Relaxed structures from a DFT study of gaseous SnH(SiH3); name: hydrido(silyl)tin

They can include metastable forms and fragments. An ion may have rearranged or come apart. Learned potentials proposed many of the starting structures.

The neutral form of SnH(SiH3) (4 H, 1 Si and 1 Sn atoms, singlet), relaxed in ωB97X-D3(BJ):
6
pbc="F F F"
Sn 2.037 0.066 -0.026
H 1.663 1.732 0.408
Si -0.522 -0.396 -0.088
H -1.17 0.504 -1.083
H -0.878 -1.793 -0.452
H -1.131 -0.112 1.242

The cation of SnH(SiH3) (4 H, 1 Si and 1 Sn atoms, charge +1, doublet), relaxed in ωB97X-D3(BJ):
6
pbc="F F F"
Sn 2.04 -1.119 -0.324
H 0.927 0.81 -0.041
Si -0.492 0.27 0.078
H -1.284 0.72 -1.075
H -0.187 -1.216 -0.066
H -1.004 0.535 1.428

The anion of SnH(SiH3) (4 H, 1 Si and 1 Sn atoms, charge -1, doublet), relaxed in ωB97X-D3(BJ):
6
pbc="F F F"
Sn 2.075 0.186 0.017
H 1.663 1.873 0.451
Si -0.455 -0.385 -0.091
H -1.296 0.378 -1.083
H -0.732 -1.817 -0.473
H -1.255 -0.234 1.179
